Relaxed structures: P4/ncc Sr3SiO5(101) on P63mc CdSe(10-10)

1 cell of Sr3SiO5(101) on 3 of CdSe(10-10), with [010] along [0001]; the film is strained by +2.1% and +1.4% in the plane and −0.6% along its normal. The learned potential PET-MAD placed the film on the substrate, for up to three pairs of terminations. DFT then relaxed up to 6 Å on each side of the interface, with the rest of the substrate held and the rest of the film rigid, and the same atoms of each slab alone.

The interface (36 Cd, 70 O, 36 Se, 14 Si and 42 Sr atoms), relaxed in r2SCAN+rVV10:
198
Lattice="0 7.0487 0 -12.9854 0 0 0 0 56" pbc="T T F"
Se -10.822 4.154 7.369
Se -6.494 4.154 7.369
Se -2.165 4.154 7.369
Cd -10.818 6.536 8.206
Cd -6.49 6.536 8.206
Cd -2.161 6.536 8.206
Cd -8.657 3.524 8.718
Cd -4.328 3.524 8.718
Cd 0 3.524 8.718
Se -8.656 0.805 8.837
Se -4.327 0.805 8.837
Se 0.001 0.805 8.837
Se -8.658 4.354 11.271
Se -4.329 4.354 11.271
Se -0.001 4.354 11.271
Cd -8.656 7.003 11.357
Cd -4.328 7.003 11.357
Cd 0.001 7.003 11.357
Se -10.821 0.87 12.549
Se -6.493 0.87 12.549
Se -2.164 0.87 12.549
Cd -10.821 3.523 12.549
Cd -6.493 3.523 12.549
Cd -2.164 3.523 12.549
Se -10.821 4.394 15.048
Se -6.493 4.394 15.048
Se -2.164 4.394 15.048
Cd -10.821 7.047 15.048
Cd -6.493 7.047 15.048
Cd -2.164 7.047 15.048
Se -8.657 0.87 16.298
Se -4.329 0.87 16.298
Se 0 0.87 16.298
Cd -8.657 3.523 16.298
Cd -4.329 3.523 16.298
Cd 0 3.523 16.298
Se -8.657 4.394 18.797
Se -4.329 4.394 18.797
Se 0 4.394 18.797
Cd -8.657 7.047 18.797
Cd -4.329 7.047 18.797
Cd 0 7.047 18.797
Se -10.821 0.87 20.046
Se -6.493 0.87 20.046
Se -2.164 0.87 20.046
Cd -10.821 3.523 20.046
Cd -6.493 3.523 20.046
Cd -2.164 3.523 20.046
Se -10.821 4.394 22.546
Se -6.493 4.394 22.546
Se -2.164 4.394 22.546
Cd -10.821 7.047 22.546
Cd -6.493 7.047 22.546
Cd -2.164 7.047 22.546
Se -4.336 0.907 23.631
Cd -0.026 3.335 23.648
Se -8.646 0.859 23.776
Cd -8.643 3.519 23.756
Cd -4.323 3.535 23.786
Se -12.942 0.75 23.977
Cd -4.266 6.905 25.991
Se -0.098 4.416 26.206
Cd -8.471 6.899 26.188
Se -8.781 4.253 26.334
Se -4.525 4.289 26.275
Cd -11.062 2.924 26.535
Cd -12.901 6.893 27.221
Se -2.305 0.858 27.338
Cd -6.628 3.106 27.366
Cd -2.27 3.467 27.42
Se -6.31 0.52 27.492
Se -10.413 0.754 27.738
O -2.489 4.259 29.374
O -7.168 3.014 29.543
O -12.983 6.573 29.475
Sr -3.422 6.412 29.878
Sr -9.828 3.063 30.049
O -12.241 2.041 30.311
O -5.616 5.189 30.3
Sr -6.954 0.509 30.505
Si -0.298 0.775 30.503
Si -6.958 4.298 30.542
Sr -0.455 4.284 30.529
O -8.333 5.212 30.527
Sr -3.926 2.887 30.647
O -1.839 1.265 30.706
Sr -10.538 6.504 30.761
O -4.858 0.835 31.571
O -9.136 1.404 31.691
O -10.946 4.382 31.812
O -12.784 0.081 31.915
O -6.753 3.678 32.041
O -2.628 5.516 32.157
Sr -11.816 2.141 32.94
Sr -5.238 5.643 32.911
O -0.88 3.597 32.963
O -7.515 6.853 33.14
Si -8.798 0.83 33.21
Sr -2.276 0.809 33.185
O -3.553 3.314 33.223
Sr -8.73 4.44 33.317
Si -2.297 4.37 33.271
Sr -5.766 2.16 33.647
O -10.164 0.048 33.653
Sr -12.284 5.689 33.714
O -8.384 1.996 34.273
O -4.443 0.136 34.698
O -0.228 0.827 34.665
O -2.073 5.054 34.744
O -6.225 4.366 34.892
O -11.168 3.248 35.055
Sr -0.735 3.022 35.788
O -9.25 5.028 35.775
Sr -7.226 6.549 35.801
Sr -10.766 0.858 36.133
O -2.993 1.929 36.116
Si -4.201 0.821 36.164
Sr -4.13 4.349 36.207
Si -10.69 4.351 36.167
O -11.895 5.465 36.221
O -5.638 1.521 36.543
Sr -7.678 3.028 36.529
Sr -1.18 6.547 36.535
O -3.722 6.766 37.275
O -8.663 0.831 37.44
O -12.834 1.538 37.594
O -10.43 3.651 37.626
O -1.618 4.359 37.782
O -6.564 5.468 37.946
Sr -2.606 2.161 38.692
O -4.641 3.674 38.681
Sr -9.104 5.691 38.684
Sr -6.155 0.837 39.016
O -11.372 6.775 39.001
Si -12.576 0.84 39.054
O -7.285 3.252 39.105
Sr -12.5 4.333 39.089
Si -6.082 4.366 39.058
O -1.032 0.164 39.444
Sr -9.548 2.167 39.432
Sr -3.055 5.689 39.419
O -12.1 1.943 40.167
O -4.054 0.823 40.328
O -8.215 0.136 40.477
O -5.845 5.054 40.524
O -9.998 4.366 40.672
O -1.955 3.248 40.835
Sr -4.508 3.022 41.568
O -0.036 5.028 41.554
Sr -10.998 6.549 41.58
Si -7.973 0.821 41.944
Sr -1.553 0.858 41.912
O -6.765 1.929 41.896
Si -1.477 4.351 41.946
Sr -7.902 4.349 41.987
O -2.682 5.465 42.001
O -9.411 1.521 42.322
Sr -11.45 3.028 42.308
Sr -4.953 6.547 42.315
O -7.494 6.766 43.054
O -12.435 0.831 43.219
O -3.621 1.538 43.374
O -1.217 3.651 43.405
O -5.39 4.359 43.562
O -10.336 5.468 43.725
Sr -6.311 2.179 44.439
O -8.501 3.587 44.429
Sr -12.938 5.721 44.474
Sr -9.96 0.886 44.744
Si -9.882 4.356 44.841
Si -3.37 0.921 44.885
O -11.153 3.321 44.97
O -2.118 6.904 44.957
Sr -3.448 4.45 45.073
Sr -0.449 2.144 45.198
Sr -6.832 5.699 45.199
O -4.77 0.148 45.283
O -2.976 2.148 45.88
O -11.944 0.247 46.082
O -7.825 0.809 46.182
O -5.896 3.694 46.214
O -9.575 4.957 46.351
O -0.839 4.398 46.588
Sr -8.147 2.915 47.222
Sr -11.712 4.062 47.526
Si -11.677 0.761 47.63
Sr -1.578 6.543 47.568
O -10.299 1.685 47.683
Si -5.558 4.176 47.764
O -4.01 4.697 47.768
Sr -5.174 0.562 47.885
O -12.974 1.725 47.921
O -6.646 5.436 47.966
Sr -8.866 6.597 47.955
Sr -2.324 2.89 48.186
O -11.47 6.435 48.489
O -3.08 0.784 48.635
O -6.007 2.861 48.613

The strained slab of P4/ncc Sr3SiO5(101) alone (70 O, 14 Si and 42 Sr atoms), relaxed in r2SCAN+rVV10:
126
Lattice="0 7.0487 0 -12.9854 0 0 0 0 33.6" pbc="T T F"
O -2.615 4.301 7.227
O -12.725 6.36 7.294
O -7.215 2.888 7.357
Sr -3.347 6.397 7.692
O -12.027 1.87 7.913
Sr -9.809 3.048 7.887
O -5.699 5.223 7.912
Sr -0.533 4.038 7.995
Si -0.157 0.641 8.137
O -1.692 1.199 8.129
Si -6.997 4.262 8.214
O -8.378 5.188 8.159
Sr -6.958 0.502 8.296
Sr -4.121 3.003 8.28
Sr -10.551 6.416 8.621
O -4.856 0.851 9.271
O -9.115 1.365 9.438
O -12.822 0.172 9.694
O -10.857 4.312 9.664
O -6.727 3.762 9.763
O -2.693 5.658 9.98
O -0.922 3.638 10.597
Sr -11.825 2.165 10.676
Sr -5.233 5.661 10.656
Sr -2.225 0.913 10.819
O -3.577 3.37 10.903
O -7.516 6.832 10.869
Si -8.797 0.811 10.962
Si -2.319 4.428 10.978
Sr -8.702 4.419 11.103
O -10.169 0.041 11.403
Sr -5.743 2.188 11.374
Sr -12.345 5.692 11.44
O -8.364 1.975 12.019
O -4.447 0.131 12.439
O -0.245 0.846 12.41
O -2.078 5.049 12.485
O -6.23 4.361 12.633
O -11.173 3.243 12.796
Sr -0.74 3.017 13.529
O -9.254 5.023 13.516
Sr -7.231 6.544 13.542
Si -4.205 0.816 13.905
Sr -10.77 0.853 13.874
O -2.997 1.924 13.857
Si -10.695 4.346 13.908
Sr -4.134 4.344 13.948
O -11.899 5.46 13.962
O -5.643 1.516 14.284
Sr -7.683 3.023 14.27
Sr -1.185 6.542 14.276
O -3.726 6.761 15.016
O -8.668 0.826 15.181
O -12.838 1.533 15.335
O -10.435 3.646 15.367
O -1.623 4.354 15.523
O -6.569 5.463 15.687
Sr -2.611 2.156 16.433
O -4.646 3.669 16.422
Sr -9.108 5.686 16.425
O -11.376 6.77 16.742
Si -12.581 0.835 16.795
Sr -6.16 0.832 16.757
O -7.29 3.247 16.846
Sr -12.505 4.328 16.829
Si -6.087 4.362 16.799
O -1.037 0.159 17.185
Sr -9.553 2.162 17.173
Sr -3.06 5.684 17.16
O -12.104 1.938 17.907
O -4.059 0.819 18.069
O -8.219 0.131 18.218
O -5.85 5.049 18.265
O -10.002 4.361 18.413
O -1.96 3.243 18.576
Sr -4.512 3.017 19.309
O -0.041 5.023 19.295
Sr -11.003 6.544 19.321
O -6.769 1.924 19.637
Si -7.978 0.816 19.685
Sr -1.557 0.853 19.653
Sr -7.907 4.344 19.728
Si -1.482 4.346 19.687
O -2.686 5.46 19.741
Sr -11.455 3.023 20.049
O -9.415 1.516 20.063
Sr -4.957 6.542 20.056
O -7.498 6.761 20.795
O -12.44 0.826 20.96
O -3.625 1.533 21.115
O -1.222 3.646 21.146
O -5.395 4.354 21.302
O -10.341 5.463 21.466
Sr -6.316 2.174 22.18
O -8.505 3.582 22.17
Sr -12.943 5.716 22.215
Sr -9.964 0.881 22.485
Si -3.374 0.916 22.626
Si -9.887 4.352 22.582
O -11.158 3.316 22.711
O -2.123 6.899 22.698
Sr -3.453 4.445 22.814
Sr -0.453 2.14 22.939
Sr -6.837 5.694 22.94
O -4.775 0.143 23.024
O -2.981 2.143 23.621
O -11.949 0.242 23.823
O -7.83 0.804 23.922
O -5.9 3.689 23.955
O -9.58 4.952 24.092
O -0.843 4.393 24.329
Sr -8.151 2.91 24.963
Sr -11.716 4.057 25.267
Sr -1.582 6.538 25.309
Si -11.682 0.756 25.371
O -10.303 1.68 25.424
Si -5.563 4.172 25.504
O -4.015 4.692 25.509
Sr -5.178 0.557 25.626
O -12.979 1.72 25.662
O -6.65 5.432 25.707
Sr -8.87 6.593 25.696
Sr -2.328 2.885 25.927
O -11.474 6.43 26.23
O -3.085 0.779 26.376
O -6.012 2.857 26.354

The interface (36 Cd, 70 O, 36 Se, 14 Si and 42 Sr atoms), relaxed in r2SCAN+rVV10:
198
Lattice="0 7.0487 0 -12.9854 0 0 0 0 56" pbc="T T F"
Se -10.822 4.154 7.259
Se -6.494 4.154 7.259
Se -2.165 4.154 7.259
Cd -10.818 6.536 8.096
Cd -6.49 6.536 8.096
Cd -2.161 6.536 8.096
Cd -8.657 3.524 8.608
Cd -4.328 3.524 8.608
Cd 0 3.524 8.608
Se -8.656 0.805 8.727
Se -4.327 0.805 8.727
Se 0.001 0.805 8.727
Se -8.658 4.354 11.161
Se -4.329 4.354 11.161
Se -0.001 4.354 11.161
Cd -8.656 7.003 11.247
Cd -4.328 7.003 11.247
Cd 0.001 7.003 11.247
Se -10.821 0.87 12.439
Se -6.493 0.87 12.439
Se -2.164 0.87 12.439
Cd -10.821 3.523 12.439
Cd -6.493 3.523 12.439
Cd -2.164 3.523 12.439
Se -10.821 4.394 14.938
Se -6.493 4.394 14.938
Se -2.164 4.394 14.938
Cd -10.821 7.047 14.938
Cd -6.493 7.047 14.938
Cd -2.164 7.047 14.938
Se -8.657 0.87 16.188
Se -4.329 0.87 16.188
Se 0 0.87 16.188
Cd -8.657 3.523 16.188
Cd -4.329 3.523 16.188
Cd 0 3.523 16.188
Se -8.657 4.394 18.687
Se -4.329 4.394 18.687
Se 0 4.394 18.687
Cd -8.657 7.047 18.687
Cd -4.329 7.047 18.687
Cd 0 7.047 18.687
Se -10.821 0.87 19.936
Se -6.493 0.87 19.936
Se -2.164 0.87 19.936
Cd -10.821 3.523 19.936
Cd -6.493 3.523 19.936
Cd -2.164 3.523 19.936
Se -10.821 4.394 22.435
Se -6.493 4.394 22.435
Se -2.164 4.394 22.435
Cd -10.821 7.047 22.435
Cd -6.493 7.047 22.435
Cd -2.164 7.047 22.435
Cd -0.023 3.334 23.53
Se -4.338 0.886 23.552
Cd -8.645 3.508 23.64
Cd -4.322 3.514 23.648
Se -8.644 0.844 23.691
Se -12.937 0.753 23.862
Cd -4.296 6.899 25.927
Se -4.529 4.278 26.133
Se -0.086 4.396 26.119
Cd -8.475 6.87 26.1
Se -8.81 4.225 26.224
Cd -11.082 2.855 26.426
Se -2.264 0.828 27.205
Cd -6.623 3.102 27.211
Cd -12.88 6.816 27.247
Cd -2.29 3.433 27.279
Se -6.333 0.517 27.448
Se -10.399 0.722 27.689
O -2.497 4.257 29.21
O -7.142 3.134 29.386
O -0.015 6.525 29.512
Sr -3.337 6.437 29.756
Sr -9.803 3.109 29.958
O -5.63 5.377 30.215
O -12.135 1.947 30.279
Sr -0.449 4.188 30.43
Si -6.888 4.364 30.439
Sr -6.782 0.707 30.536
Si -0.274 0.764 30.495
O -1.792 1.337 30.618
O -8.31 5.191 30.613
Sr -3.799 2.998 30.691
Sr -10.501 6.534 30.74
O -11.104 4.422 31.534
O -4.622 0.887 31.654
O -6.51 3.598 31.842
O -9.075 1.77 31.925
O -2.573 5.311 31.898
O -12.87 0.151 31.978
Sr -5.209 5.643 32.832
O -7.293 0.013 32.947
Sr -11.683 2.189 32.854
O -0.968 3.362 32.948
Sr -2.137 0.741 33.121
Si -8.702 0.8 33.217
Sr -8.663 4.438 33.174
Si -2.219 4.398 33.205
O -9.955 6.808 33.293
O -3.605 3.58 33.523
Sr -5.701 2.186 33.614
Sr -12.151 5.698 33.669
O -1.727 5.375 34.416
O -10.822 3.684 34.613
O -6.613 4.374 34.595
O -8.453 1.554 34.66
O -12.605 0.865 34.808
O -4.562 6.796 34.97
O -2.644 1.527 35.69
Sr -0.621 3.048 35.716
Sr -7.115 6.57 35.703
Sr -4.16 4.406 36.048
O -9.372 5.477 36.031
Sr -10.509 0.848 36.123
Si -4.085 0.85 36.082
O -5.289 1.964 36.136
Si -10.58 4.369 36.079
Sr -1.072 6.576 36.444
Sr -7.56 3.046 36.45
O -12.018 5.069 36.458
O -10.101 3.265 37.19
O -2.057 4.379 37.355
O -3.825 0.151 37.541
O -6.228 5.086 37.509
O -7.998 0.859 37.697
O -12.944 1.967 37.861
O -11.021 0.173 38.596
Sr -2.498 2.19 38.6
Sr -8.986 5.709 38.608
O -4.766 3.274 38.916
Sr -12.535 4.385 38.931
Sr -5.894 0.832 39.004
Si -12.462 0.866 38.973
Si -5.97 4.388 38.969
O -0.679 6.8 39.021
Sr -9.435 2.189 39.334
Sr -2.942 5.715 39.347
O -7.412 3.712 39.359
O -5.494 5.492 40.082
O -10.434 4.372 40.243
O -12.225 1.554 40.439
O -1.609 3.684 40.392
O -3.392 0.865 40.587
O -8.335 6.796 40.75
O -6.416 1.527 41.469
Sr -4.393 3.048 41.495
Sr -10.887 6.57 41.483
Sr -7.932 4.406 41.827
O -0.159 5.477 41.811
Sr -1.296 0.848 41.902
Si -7.857 0.85 41.861
O -9.062 1.964 41.916
Si -1.367 4.369 41.859
Sr -11.332 3.046 42.23
O -2.805 5.069 42.237
Sr -4.845 6.576 42.223
O -0.888 3.265 42.969
O -5.83 4.379 43.134
O -7.597 0.151 43.32
O -10 5.086 43.289
O -11.77 0.859 43.477
O -3.731 1.967 43.641
O -1.837 0.111 44.343
Sr -6.257 2.193 44.309
Sr -12.762 5.754 44.367
O -8.516 3.281 44.663
Si -9.75 4.343 44.729
Sr -9.735 0.895 44.783
Si -3.196 0.922 44.775
Sr -3.306 4.272 44.921
O -11.179 3.61 45.032
Sr -6.707 5.744 45.116
O -4.419 6.905 45.061
Sr -0.232 2.14 45.163
O -5.564 3.753 45.986
O -9.379 5.336 45.995
O -2.752 1.809 46.07
O -12.126 0.102 46.269
O -0.881 4.425 46.324
O -7.325 0.863 46.351
Sr -7.924 2.95 47.153
O -10.072 1.609 47.316
Sr -1.691 6.56 47.318
Sr -11.696 4.36 47.365
Si -11.518 0.825 47.634
Si -5.287 4.207 47.566
O -3.757 4.775 47.595
Sr -4.977 0.592 47.74
O -6.449 5.382 47.788
Sr -8.636 6.641 47.904
O -12.635 1.989 47.969
Sr -2.15 2.854 48.257
O -5.671 2.883 48.414
O -11.137 6.584 48.571
O -2.908 0.773 48.742

The strained slab of P4/ncc Sr3SiO5(101) alone (70 O, 14 Si and 42 Sr atoms), relaxed in r2SCAN+rVV10:
126
Lattice="0 7.0487 0 -12.9854 0 0 0 0 33.6" pbc="T T F"
O -2.524 4.309 7.082
O -7.245 3.006 7.231
O -12.73 6.369 7.322
Sr -3.271 6.388 7.55
Sr -9.774 3.093 7.828
O -5.721 5.408 7.822
O -11.95 1.817 7.937
Sr -0.432 4.055 7.977
O -1.665 1.227 8.11
Si -6.913 4.322 8.145
Si -0.14 0.649 8.16
O -8.34 5.171 8.341
Sr -6.764 0.739 8.37
Sr -3.82 3.062 8.417
Sr -10.501 6.46 8.578
O -4.606 0.905 9.388
O -11.067 4.363 9.382
O -6.442 3.676 9.592
O -12.864 0.211 9.746
O -9.054 1.768 9.727
O -2.683 5.468 9.793
O -1.066 3.341 10.524
Sr -11.711 2.209 10.612
Sr -5.202 5.659 10.604
O -7.274 0.03 10.722
Sr -2.121 0.779 10.796
Si -8.694 0.794 11.009
Sr -8.66 4.425 10.967
Si -2.236 4.414 10.958
O -9.93 6.784 11.081
O -3.619 3.601 11.315
Sr -5.681 2.224 11.388
Sr -12.165 5.707 11.434
O -1.628 5.267 12.212
O -8.453 1.554 12.441
O -10.822 3.684 12.395
O -6.619 4.37 12.375
O -12.605 0.866 12.589
O -4.563 6.796 12.752
O -2.644 1.528 13.472
Sr -0.621 3.048 13.498
Sr -7.115 6.571 13.485
Sr -4.16 4.406 13.829
O -9.373 5.477 13.813
Sr -10.51 0.849 13.904
Si -4.085 0.851 13.864
O -5.29 1.964 13.918
Si -10.581 4.369 13.861
Sr -7.56 3.047 14.232
O -12.018 5.069 14.24
Sr -1.073 6.577 14.225
O -10.101 3.266 14.972
O -2.058 4.379 15.136
O -3.825 0.151 15.322
O -6.229 5.087 15.291
O -7.998 0.859 15.479
O -12.944 1.967 15.643
O -11.021 0.174 16.378
Sr -2.498 2.191 16.381
Sr -8.986 5.71 16.389
O -4.766 3.275 16.698
Sr -12.536 4.385 16.713
Sr -5.895 0.833 16.785
Si -12.463 0.866 16.755
Si -5.971 4.389 16.751
O -0.68 6.801 16.802
Sr -9.435 2.189 17.116
O -7.412 3.712 17.14
Sr -2.942 5.716 17.129
O -5.494 5.492 17.863
O -10.434 4.372 18.024
O -12.225 1.554 18.22
O -1.609 3.684 18.174
O -3.392 0.866 18.368
O -8.335 6.796 18.531
O -6.416 1.528 19.251
Sr -4.393 3.048 19.277
Sr -10.887 6.571 19.264
Si -7.857 0.851 19.643
Sr -7.933 4.406 19.609
Si -1.367 4.369 19.64
O -0.16 5.477 19.592
Sr -1.297 0.849 19.683
O -9.062 1.964 19.697
Sr -11.333 3.047 20.011
O -2.805 5.069 20.019
Sr -4.845 6.577 20.005
O -0.888 3.266 20.751
O -5.83 4.379 20.916
O -7.597 0.151 21.102
O -10.001 5.087 21.07
O -11.77 0.859 21.258
O -3.731 1.967 21.422
O -1.837 0.111 22.124
Sr -6.258 2.193 22.09
Sr -12.763 5.754 22.149
O -8.516 3.281 22.445
Si -9.751 4.343 22.511
Sr -9.736 0.895 22.565
Si -3.196 0.923 22.556
Sr -3.306 4.272 22.703
O -11.179 3.61 22.814
O -4.419 6.905 22.843
Sr -0.232 2.141 22.945
Sr -6.707 5.745 22.897
O -5.564 3.753 23.767
O -9.379 5.337 23.777
O -2.752 1.809 23.852
O -12.127 0.102 24.05
O -7.325 0.863 24.133
O -0.881 4.425 24.106
Sr -7.924 2.95 24.934
O -10.073 1.61 25.097
Sr -11.696 4.36 25.146
Sr -1.691 6.56 25.099
Si -5.287 4.207 25.347
Si -11.518 0.826 25.415
O -3.757 4.775 25.376
Sr -4.977 0.592 25.521
O -6.45 5.383 25.569
Sr -8.636 6.641 25.686
O -12.635 1.989 25.751
Sr -2.151 2.855 26.039
O -5.671 2.883 26.196
O -11.138 6.584 26.352
O -2.909 0.773 26.524
